Relaxed structures: P4bm Ba2TiSi2O8(100) on Pmc21 AlInN2(100) [wurtzite (11-20)]

2 cells of Ba2TiSi2O8(100) on 3 of AlInN2(100), with [001] along [001]; the film is strained by +4.1% and +1.3% in the plane and −1.6% along its normal. The learned potential PET-MAD placed the film on the substrate, for up to three pairs of terminations. DFT then relaxed up to 6 Å on each side of the interface, with the rest of the substrate held and the rest of the film rigid, and the same atoms of each slab alone.

The interface (36 Al, 20 Ba, 36 In, 72 N, 80 O, 20 Si and 10 Ti atoms), relaxed in r2SCAN+rVV10:
274
Lattice="5.3682 0 0 0 17.2864 0 0 0 53.76" pbc="T T F"
In 2.756 0.914 6.629
N 4.811 1.071 6.587
N 2.125 4.695 6.59
In 0.07 4.851 6.626
In 2.756 6.677 6.629
N 4.811 6.833 6.587
N 2.125 10.457 6.59
In 0.07 10.613 6.626
In 2.756 12.439 6.629
N 4.811 12.595 6.587
N 2.125 16.219 6.59
In 0.07 16.375 6.626
Al 5.357 1.952 8.148
N 1.869 2.113 8.133
N 4.555 3.653 8.132
Al 2.674 3.814 8.149
Al 5.357 7.714 8.148
N 1.869 7.875 8.133
N 4.555 9.415 8.132
Al 2.674 9.576 8.149
Al 5.357 13.476 8.148
N 1.869 13.637 8.133
N 4.555 15.177 8.132
Al 2.674 15.338 8.149
In 2.675 1.01 9.812
N 4.859 1.095 9.815
N 2.175 4.669 9.816
In 5.359 4.753 9.812
In 2.675 6.772 9.812
N 4.859 6.857 9.815
N 2.175 10.431 9.816
In 5.359 10.515 9.812
In 2.675 12.534 9.812
N 4.859 12.619 9.815
N 2.175 16.193 9.816
In 5.359 16.277 9.812
Al 0.011 1.957 11.448
N 1.888 2.109 11.448
N 4.572 3.653 11.448
Al 2.695 3.805 11.448
Al 0.011 7.719 11.448
N 1.888 7.871 11.448
N 4.572 9.415 11.448
Al 2.695 9.568 11.448
Al 0.011 13.481 11.448
N 1.888 13.633 11.448
N 4.572 15.177 11.448
Al 2.695 15.33 11.448
In 2.688 1.014 13.092
N 4.87 1.093 13.092
In 0.004 4.748 13.092
N 2.185 4.669 13.092
In 2.688 6.776 13.092
N 4.87 6.855 13.092
N 2.185 10.431 13.092
In 0.004 10.511 13.092
In 2.688 12.538 13.092
N 4.87 12.617 13.092
N 2.185 16.193 13.092
In 0.004 16.273 13.092
Al 0.011 1.957 14.736
N 1.888 2.109 14.736
N 4.572 3.653 14.736
Al 2.695 3.805 14.736
Al 0.011 7.719 14.736
N 1.888 7.871 14.736
N 4.572 9.415 14.736
Al 2.695 9.568 14.736
Al 0.011 13.481 14.736
N 1.888 13.633 14.736
N 4.572 15.177 14.736
Al 2.695 15.33 14.736
In 2.688 1.014 16.38
N 4.87 1.093 16.38
In 0.004 4.748 16.38
N 2.185 4.669 16.38
In 2.688 6.776 16.38
N 4.87 6.855 16.38
N 2.185 10.431 16.38
In 0.004 10.511 16.38
In 2.688 12.538 16.38
N 4.87 12.617 16.38
N 2.185 16.193 16.38
In 0.004 16.273 16.38
Al 0.011 1.957 18.024
N 1.888 2.109 18.024
N 4.572 3.653 18.024
Al 2.695 3.805 18.024
Al 0.011 7.719 18.024
N 1.888 7.871 18.024
N 4.572 9.415 18.024
Al 2.695 9.568 18.024
Al 0.011 13.481 18.024
N 1.888 13.633 18.024
N 4.572 15.177 18.024
Al 2.695 15.33 18.024
In 2.688 1.014 19.668
N 4.87 1.093 19.668
In 0.004 4.748 19.668
N 2.185 4.669 19.668
In 2.688 6.776 19.668
N 4.87 6.855 19.668
N 2.185 10.431 19.668
In 0.004 10.511 19.668
In 2.688 12.538 19.668
N 4.87 12.617 19.668
N 2.185 16.193 19.668
In 0.004 16.273 19.668
Al 0.023 7.714 21.206
Al 0.006 1.982 21.32
N 1.893 2.116 21.348
N 4.576 3.669 21.327
N 1.902 7.842 21.344
N 4.596 9.42 21.322
Al 2.705 9.56 21.287
Al 0.026 13.494 21.275
N 4.594 15.201 21.335
Al 2.704 15.341 21.294
Al 2.701 3.818 21.361
N 1.91 13.628 21.35
N 4.814 6.701 22.716
N 2.165 10.47 22.862
N 4.842 12.615 22.919
N 2.188 16.316 22.85
In 2.688 1.116 23.03
N 4.885 1.173 23.019
In 2.675 6.675 23.031
In 5.359 10.548 23.022
In 0.01 16.369 22.968
N 2.176 4.569 23.097
In 5.36 4.653 23.09
In 2.657 12.566 23.113
Al 0.102 7.839 23.934
Al 0.109 13.724 24.246
Al 2.686 9.447 24.377
Al 2.724 15.426 24.434
N 4.498 9.226 24.484
N 1.773 7.831 24.569
N 1.843 13.832 24.64
N 4.539 15.213 24.583
Al 5.292 2.062 24.695
N 4.56 3.695 24.745
Al 2.753 3.87 24.847
N 1.878 2.038 24.992
O 2.155 10.463 25.727
O 2.378 16.692 25.728
O 4.343 1.172 26.01
Si 2.711 0.978 26.062
O 2.389 4.695 26.459
Ba 0.291 8.714 26.822
Ba 0.006 16.152 26.823
Si 2.897 11.067 27.004
O 4.473 11.043 27.143
O 2.252 12.528 27.355
O 2.215 1.088 27.697
Ti 2.814 5.512 28.004
O 2.283 10.054 28.235
Ti 2.787 14.021 28.252
O 4.485 5.436 28.366
O 2.263 7.358 28.355
O 4.476 14.131 28.492
O 2.161 15.835 28.501
Si 2.728 0.052 28.925
O 4.321 0.101 29.05
Si 2.819 8.733 29.087
Ba 0.124 2.697 29.206
O 4.404 8.736 29.224
Ba 0.128 11.313 29.476
O 2.076 4.632 29.609
O 2.044 13.391 29.81
O 1.959 0.441 30.311
O 1.983 8.906 30.47
Ba 0.107 6.845 30.688
Ba 0.099 15.605 30.764
Si 2.703 4.224 31.087
O 4.298 4.195 31.136
Si 2.729 12.862 31.189
O 4.312 12.881 31.248
O 1.985 2.824 31.515
O 1.985 11.467 31.515
Ti 2.56 1.03 32.17
O 4.265 1.032 32.168
O 2.067 5.351 32.172
Ti 2.56 9.673 32.17
O 4.265 9.675 32.168
O 2.067 13.994 32.172
O 1.994 7.879 32.83
O 1.994 16.522 32.83
O 4.278 6.452 33.24
O 4.278 15.095 33.24
Si 2.678 6.463 33.25
Si 2.678 15.106 33.25
Ba 0.096 3.848 33.635
Ba 0.096 12.491 33.635
O 1.954 1.694 33.904
O 1.954 10.338 33.904
O 1.953 6.015 34.639
O 1.953 14.658 34.639
Ba 0.097 8.169 34.909
Ba 0.097 16.812 34.909
Si 2.679 2.139 35.294
O 4.279 2.129 35.304
Si 2.679 10.782 35.294
O 4.279 10.773 35.304
O 1.994 3.555 35.715
O 1.994 12.198 35.715
O 2.069 1.027 36.371
Ti 2.559 5.35 36.374
O 4.264 5.352 36.373
O 2.069 9.67 36.371
Ti 2.559 13.993 36.374
O 4.264 13.996 36.373
O 1.984 7.144 37.031
O 1.984 15.787 37.031
Si 2.676 8.557 37.45
O 4.276 8.565 37.44
Si 2.676 17.2 37.45
O 4.276 17.208 37.44
Ba 0.095 2.528 37.837
Ba 0.095 11.172 37.837
O 1.954 4.685 38.106
O 1.954 13.328 38.106
O 1.953 0.365 38.839
O 1.953 9.008 38.839
Ba 0.094 6.851 39.109
Ba 0.094 15.494 39.109
Si 2.676 4.238 39.495
O 4.276 4.245 39.506
Si 2.676 12.881 39.495
O 4.276 12.888 39.506
O 1.985 2.824 39.915
O 1.985 11.467 39.915
Ti 2.56 1.03 40.571
O 4.265 1.032 40.569
O 2.067 5.351 40.573
Ti 2.56 9.673 40.571
O 4.265 9.675 40.569
O 2.067 13.994 40.573
O 1.994 7.879 41.231
O 1.994 16.522 41.231
O 4.292 6.471 41.54
O 4.292 15.115 41.54
Si 2.709 6.466 41.596
Si 2.709 15.109 41.596
Ba 0.084 3.739 42.068
Ba 0.084 12.383 42.068
O 2.092 1.845 42.346
O 2.092 10.488 42.346
O 2.03 5.931 42.998
O 2.03 14.575 42.998
Ba 0.082 8.019 43.336
Ba 0.082 16.662 43.336
Si 2.8 1.974 43.82
O 4.399 1.991 43.785
Si 2.8 10.617 43.82
O 4.399 10.635 43.785
O 4.427 5.226 44.266
O 4.427 13.869 44.266
O 2.224 0.609 44.603
O 2.191 3.354 44.571
Ti 2.776 5.261 44.576
O 2.224 9.252 44.603
O 2.191 11.997 44.571
Ti 2.776 13.905 44.576
O 2.353 6.757 45.626
O 2.353 15.401 45.626
O 4.475 8.354 45.715
O 4.475 16.997 45.715
Si 2.887 8.307 45.918
Si 2.887 16.95 45.918
Ba 0.292 1.737 46.389
Ba 0.292 10.381 46.389
O 2.287 0.455 47.16
O 2.287 9.098 47.16

The strained slab of P4bm Ba2TiSi2O8(100) alone (20 Ba, 80 O, 20 Si and 10 Ti atoms), relaxed in r2SCAN+rVV10:
130
Lattice="5.3682 0 0 0 17.2864 0 0 0 35.84" pbc="T T F"
O 2.284 1.591 7.141
O 2.284 10.235 7.141
Ba 0.335 0.266 7.924
Ba 0.335 8.909 7.924
Si 2.913 2.368 8.378
Si 2.913 11.011 8.378
O 4.502 2.309 8.567
O 4.502 10.952 8.567
O 2.388 3.924 8.664
O 2.388 12.567 8.664
O 2.252 1.43 9.695
Ti 2.786 5.418 9.717
O 2.216 7.333 9.716
O 2.252 10.073 9.695
Ti 2.786 14.062 9.717
O 2.216 15.976 9.716
O 4.434 5.45 10.045
O 4.434 14.093 10.045
O 4.425 0.045 10.503
Si 2.824 0.062 10.473
Si 2.824 8.705 10.473
O 4.425 8.689 10.503
Ba 0.098 2.65 10.958
Ba 0.098 11.293 10.958
O 2.046 4.744 11.294
O 2.046 13.387 11.294
O 2.113 0.189 11.943
O 2.113 8.832 11.943
Ba 0.101 6.93 12.24
Ba 0.101 15.573 12.24
Si 2.723 4.208 12.698
Si 2.723 12.851 12.698
O 4.308 4.202 12.752
O 4.308 12.845 12.752
O 2.002 2.797 13.064
O 2.002 11.441 13.064
Ti 2.577 1.004 13.719
O 4.282 1.005 13.718
O 2.084 5.324 13.721
Ti 2.577 9.647 13.719
O 4.282 9.648 13.718
O 2.084 13.968 13.721
O 2.011 7.852 14.38
O 2.011 16.496 14.38
Si 2.695 6.436 14.8
O 4.295 6.425 14.79
Si 2.695 15.079 14.8
O 4.295 15.069 14.79
Ba 0.112 3.821 15.184
Ba 0.112 12.464 15.184
O 1.97 1.668 15.453
O 1.97 10.311 15.453
O 1.97 5.988 16.189
O 1.97 14.632 16.189
Ba 0.113 8.142 16.459
Ba 0.113 16.785 16.459
Si 2.696 2.112 16.843
Si 2.696 10.756 16.843
O 4.296 2.103 16.854
O 4.296 10.746 16.854
O 2.011 3.529 17.264
O 2.011 12.172 17.264
O 2.085 1 17.92
Ti 2.576 5.323 17.923
O 4.281 5.326 17.923
O 2.085 9.643 17.92
Ti 2.576 13.966 17.923
O 4.281 13.969 17.923
O 2.001 7.117 18.581
O 2.001 15.76 18.581
Si 2.693 8.53 18.999
O 4.293 8.538 18.989
Si 2.693 17.174 18.999
O 4.293 17.181 18.989
Ba 0.112 2.502 19.387
Ba 0.112 11.145 19.387
O 1.97 4.658 19.655
O 1.97 13.301 19.655
O 1.97 0.339 20.388
O 1.97 8.982 20.388
Ba 0.11 6.824 20.658
Ba 0.11 15.468 20.658
Si 2.693 4.211 21.045
Si 2.693 12.854 21.045
O 4.293 4.218 21.055
O 4.293 12.861 21.055
O 2.002 2.797 21.465
O 2.002 11.441 21.465
Ti 2.577 1.004 22.12
O 4.282 1.005 22.119
O 2.084 5.324 22.122
Ti 2.577 9.647 22.12
O 4.282 9.648 22.119
O 2.084 13.968 22.122
O 2.011 7.852 22.78
O 2.011 16.496 22.78
Si 2.725 6.439 23.145
O 4.309 6.445 23.089
Si 2.725 15.082 23.145
O 4.309 15.088 23.089
Ba 0.1 3.713 23.618
Ba 0.1 12.356 23.618
O 2.109 1.818 23.895
O 2.109 10.461 23.895
O 2.046 5.905 24.547
O 2.046 14.548 24.547
Ba 0.099 7.993 24.886
Ba 0.099 16.636 24.886
O 4.416 1.965 25.335
O 4.416 10.608 25.335
Si 2.816 1.947 25.369
Si 2.816 10.591 25.369
O 4.444 5.199 25.815
O 4.444 13.843 25.815
O 2.208 3.327 26.121
Ti 2.793 5.235 26.126
O 2.208 11.97 26.121
Ti 2.793 13.878 26.126
O 2.241 0.582 26.152
O 2.241 9.225 26.152
O 2.369 6.731 27.175
O 2.369 15.374 27.175
O 4.492 8.327 27.265
O 4.492 16.971 27.265
Si 2.903 8.28 27.468
Si 2.903 16.924 27.468
Ba 0.308 1.711 27.938
Ba 0.308 10.354 27.938
O 2.304 0.428 28.709
O 2.304 9.071 28.709

The interface (36 Al, 20 Ba, 36 In, 72 N, 80 O, 20 Si and 10 Ti atoms), relaxed in r2SCAN+rVV10:
274
Lattice="5.3682 0 0 0 17.2864 0 0 0 56" pbc="T T F"
N 1.823 2.096 7.21
N 4.508 3.669 7.209
N 1.823 7.858 7.21
N 4.508 9.431 7.209
N 1.823 13.62 7.21
N 4.508 15.193 7.209
Al 0.074 2.176 7.524
Al 2.759 3.588 7.524
Al 0.074 7.938 7.524
Al 2.759 9.351 7.524
Al 0.074 13.7 7.524
Al 2.759 15.113 7.524
In 2.658 0.976 8.795
In 5.342 4.79 8.796
In 2.658 6.738 8.795
In 5.342 10.552 8.796
In 2.658 12.5 8.795
In 5.342 16.314 8.796
N 4.833 1.093 8.917
N 2.15 4.671 8.918
N 4.833 6.856 8.917
N 2.15 10.434 8.918
N 4.833 12.618 8.917
N 2.15 16.196 8.918
N 1.902 2.084 10.505
N 4.587 3.679 10.504
N 1.902 7.846 10.505
N 4.587 9.441 10.504
N 1.902 13.608 10.505
N 4.587 15.203 10.504
Al 0.015 1.969 10.553
Al 2.7 3.794 10.553
Al 0.015 7.731 10.553
Al 2.7 9.556 10.553
Al 0.015 13.493 10.553
Al 2.7 15.318 10.553
In 2.688 1.014 12.166
N 4.87 1.093 12.166
In 0.004 4.748 12.166
N 2.185 4.669 12.166
In 2.688 6.776 12.166
N 4.87 6.855 12.166
N 2.185 10.431 12.166
In 0.004 10.511 12.166
In 2.688 12.538 12.166
N 4.87 12.617 12.166
N 2.185 16.193 12.166
In 0.004 16.273 12.166
Al 0.011 1.957 13.81
N 1.888 2.109 13.81
N 4.572 3.653 13.81
Al 2.695 3.805 13.81
Al 0.011 7.719 13.81
N 1.888 7.871 13.81
N 4.572 9.415 13.81
Al 2.695 9.568 13.81
Al 0.011 13.481 13.81
N 1.888 13.633 13.81
N 4.572 15.177 13.81
Al 2.695 15.33 13.81
In 2.688 1.014 15.454
N 4.87 1.093 15.454
In 0.004 4.748 15.454
N 2.185 4.669 15.454
In 2.688 6.776 15.454
N 4.87 6.855 15.454
N 2.185 10.431 15.454
In 0.004 10.511 15.454
In 2.688 12.538 15.454
N 4.87 12.617 15.454
N 2.185 16.193 15.454
In 0.004 16.273 15.454
Al 0.011 1.957 17.098
N 1.888 2.109 17.098
N 4.572 3.653 17.098
Al 2.695 3.805 17.098
Al 0.011 7.719 17.098
N 1.888 7.871 17.098
N 4.572 9.415 17.098
Al 2.695 9.568 17.098
Al 0.011 13.481 17.098
N 1.888 13.633 17.098
N 4.572 15.177 17.098
Al 2.695 15.33 17.098
In 2.688 1.014 18.742
N 4.87 1.093 18.742
In 0.004 4.748 18.742
N 2.185 4.669 18.742
In 2.688 6.776 18.742
N 4.87 6.855 18.742
N 2.185 10.431 18.742
In 0.004 10.511 18.742
In 2.688 12.538 18.742
N 4.87 12.617 18.742
N 2.185 16.193 18.742
In 0.004 16.273 18.742
Al 0.011 1.957 20.386
N 1.888 2.109 20.386
N 4.572 3.653 20.386
Al 2.695 3.805 20.386
Al 0.011 7.719 20.386
N 1.888 7.871 20.386
N 4.572 9.415 20.386
Al 2.695 9.568 20.386
Al 0.011 13.481 20.386
N 1.888 13.633 20.386
N 4.572 15.177 20.386
Al 2.695 15.33 20.386
In 2.683 1.022 22.02
N 4.869 1.094 22.034
N 2.153 4.66 22.03
N 4.841 6.837 21.989
N 2.176 10.424 22.03
In 0 10.522 21.997
In 2.701 12.525 22.034
N 4.877 12.62 21.988
N 2.196 16.199 22.011
In 0.011 16.269 22.032
In 5.329 4.732 22.07
In 2.656 6.783 22.052
N 4.531 9.4 23.633
Al 5.352 1.944 23.718
N 1.865 2.091 23.734
N 4.498 3.62 23.735
Al 2.618 3.817 23.709
Al 5.308 7.699 23.655
N 1.824 7.889 23.726
Al 2.667 9.586 23.728
Al 0.057 13.445 23.653
N 1.929 13.625 23.692
N 4.597 15.154 23.707
Al 2.713 15.308 23.657
In 2.819 0.825 25.138
In 0.107 10.561 25.08
N 4.705 6.854 25.179
N 4.923 12.526 25.158
N 2.175 16.163 25.235
N 4.877 1.026 25.314
N 1.985 4.655 25.291
In 5.231 4.846 25.325
In 2.644 6.67 25.264
N 2.186 10.491 25.339
In 2.841 12.573 25.318
In 0.113 16.28 25.264
O 4.383 4.324 27.23
O 2.982 13.135 27.348
Ba 1.951 3.292 27.674
Ba 1.428 11.292 28.215
O 0.176 13.535 28.474
Si 3.973 13.734 28.459
Si 4.639 5.19 28.578
O 3.954 6.68 28.69
O 3.572 15.309 28.815
O 0.834 5.21 28.885
O 3.795 4.203 29.705
O 3.567 1.454 29.831
Ti 4.171 8.205 29.785
O 3.514 10.089 29.832
O 3.426 12.781 29.796
Ti 4.089 16.832 29.779
O 0.435 8.436 30.085
O 0.377 16.767 30.065
Si 4.214 2.81 30.558
O 0.31 11.511 30.649
Si 4.081 11.475 30.6
O 0.43 2.726 30.696
Ba 1.34 14.171 30.827
Ba 1.523 5.135 31.289
O 3.46 7.48 31.351
O 3.379 16.181 31.384
O 3.436 3.034 31.997
O 3.398 11.58 32.072
Ba 1.485 0.964 32.293
Ba 1.423 9.723 32.36
O 0.32 6.951 32.844
Si 4.103 6.975 32.775
O 0.296 15.621 32.795
Si 4.076 15.613 32.772
O 3.371 5.562 33.149
O 3.371 14.205 33.149
O 0.283 3.769 33.802
Ti 3.946 3.768 33.804
O 3.453 8.089 33.806
O 0.283 12.413 33.802
Ti 3.946 12.411 33.804
O 3.453 16.732 33.806
O 3.38 1.974 34.464
O 3.38 10.617 34.464
O 0.296 0.547 34.874
Si 4.064 0.557 34.884
O 0.296 9.19 34.874
Si 4.064 9.2 34.884
Ba 1.482 6.585 35.268
Ba 1.482 15.228 35.268
O 3.34 4.432 35.538
O 3.34 13.075 35.538
O 3.339 0.11 36.273
O 3.339 8.753 36.273
Ba 1.482 2.263 36.543
Ba 1.482 10.906 36.543
O 0.297 4.867 36.938
Si 4.065 4.877 36.928
O 0.297 13.51 36.938
Si 4.065 13.52 36.928
O 3.38 6.293 37.349
O 3.38 14.936 37.349
O 3.455 3.764 38.005
O 0.282 8.09 38.007
Ti 3.945 8.087 38.008
O 3.455 12.408 38.005
O 0.282 16.733 38.007
Ti 3.945 16.731 38.008
O 3.37 1.238 38.665
O 3.37 9.881 38.665
O 0.294 2.659 39.074
Si 4.062 2.652 39.084
O 0.294 11.302 39.074
Si 4.062 11.295 39.084
Ba 1.481 5.266 39.471
Ba 1.481 13.909 39.471
O 3.34 7.422 39.74
O 3.34 16.065 39.74
O 3.339 3.103 40.472
O 3.339 11.746 40.472
Ba 1.48 0.946 40.743
Ba 1.48 9.589 40.743
O 0.294 6.983 41.14
Si 4.062 6.976 41.129
O 0.294 15.626 41.14
Si 4.062 15.619 41.129
O 3.371 5.562 41.549
O 3.371 14.205 41.549
O 0.283 3.769 42.203
Ti 3.946 3.768 42.205
O 3.453 8.089 42.207
O 0.283 12.413 42.203
Ti 3.946 12.411 42.205
O 3.453 16.732 42.207
O 3.38 1.974 42.865
O 3.38 10.617 42.865
O 0.31 0.566 43.174
Si 4.095 0.56 43.23
O 0.31 9.209 43.174
Si 4.095 9.204 43.23
Ba 1.469 6.477 43.702
Ba 1.469 15.12 43.702
O 3.478 4.583 43.979
O 3.478 13.226 43.979
O 3.415 0.026 44.632
O 3.415 8.669 44.632
Ba 1.468 2.114 44.97
Ba 1.468 10.757 44.97
O 0.417 4.729 45.419
O 0.417 13.372 45.419
Si 4.186 4.712 45.454
Si 4.186 13.355 45.454
O 0.445 7.964 45.9
O 0.445 16.607 45.9
O 3.61 3.346 46.237
O 3.577 6.091 46.205
Ti 4.162 7.999 46.21
O 3.61 11.99 46.237
O 3.577 14.735 46.205
Ti 4.162 16.642 46.21
O 3.739 0.852 47.26
O 0.493 2.449 47.349
O 3.739 9.495 47.26
O 0.493 11.092 47.349
Si 4.272 2.402 47.552
Si 4.272 11.045 47.552
Ba 1.678 4.475 48.023
Ba 1.678 13.118 48.023
O 3.673 3.192 48.793
O 3.673 11.835 48.793
